Crystal record: BaLaHf2O6 (P4/mmm)

This crystal was modelled from BaLaTi2O6 (P4/mmm; itself a constructed crystal) by replacing Ti by Hf.

How was it computed?
Our DFT code relaxed the cell in r2SCAN, with our DFT code's soft PAW datasets, plane waves to 500 eV, Gaussian smearing of 0.1 eV. A copy was also relaxed with the hybrid HSE06 (our DFT code), PBEsol (our DFT code) and the machine-learned potential MACE-MPA-0.

Computing times, on virtual CPUs of a shared AMD EPYC server
Method | k-points | One run
r2SCAN (our DFT code) | 9×9×4 | 64 s on 1 CPU
r2SCAN (VASP) | 9×9×4 | not given
PBEsol (our DFT code) | 9×9×4 | 35 s on 1 CPU
r2SCAN (our DFT code, second run) | 9×9×4 | 29 s on 1 CPU
HSE06 (our DFT code) | 9×9×4 | 51 s on 8 CPUs
MACE-MPA-0 | n/a | under 1 s on 1 CPU
One run is the wall time to compute the 10-atom cell from scratch, at fixed geometry with those k-points, plus any analysis of its bands, orbitals and charges, which differs between methods.

A machine-learned potential finds that this structure, once disturbed, distorts and gains at least 13 meV per atom. HSE06 tends to make a metal's bands too wide and its moments too large, so a GGA is often nearer to measurement. The density of states is a broadened average over interpolated bands, and can be 20% or more from the value at the Fermi level itself.

Where are the atoms?
The crystal is tetragonal (P4/mmm). Its primitive cell in POSCAR format:
BaLaHf2O6
1.0
4.1523 0 0
0 4.1523 0
0 0 8.2807
O Hf Ba La
6 2 1 1
Direct
0.5 0.5 0
0.5 0.5 0.5
0 0.5 0.2661
0 0.5 0.7339
0.5 0 0.2661
0.5 0 0.7339
0.5 0.5 0.253
0.5 0.5 0.747
0 0 0
0 0 0.5

What does the calculation predict?
Property | r2SCAN | HSE06 | PBEsol | MACE-MPA-0
Formation energy (eV/atom) | −3.519 | −3.299 | −3.306 | −3.452
Volume per atom (Å³) | 14.28 | 14.22 | 14.06 | 14.46
Bulk modulus (GPa) | n/a | n/a | 175 | 162
Density of states at E_F (states/eV per atom) | 0.43 | 0.28 | 0.42 | n/a
Shear modulus (GPa) | n/a | n/a | 54 | 76
Debye temperature from elasticity (K) | n/a | n/a | 347 | 410

It has no band gap in r2SCAN, and the states at the Fermi level are mainly La f and Hf d. It has none in HSE06 either.

What is known of its stability?
At 0 K, PBEsol finds it unstable, with imaginary vibration at the zone centre (down to 60i cm⁻¹).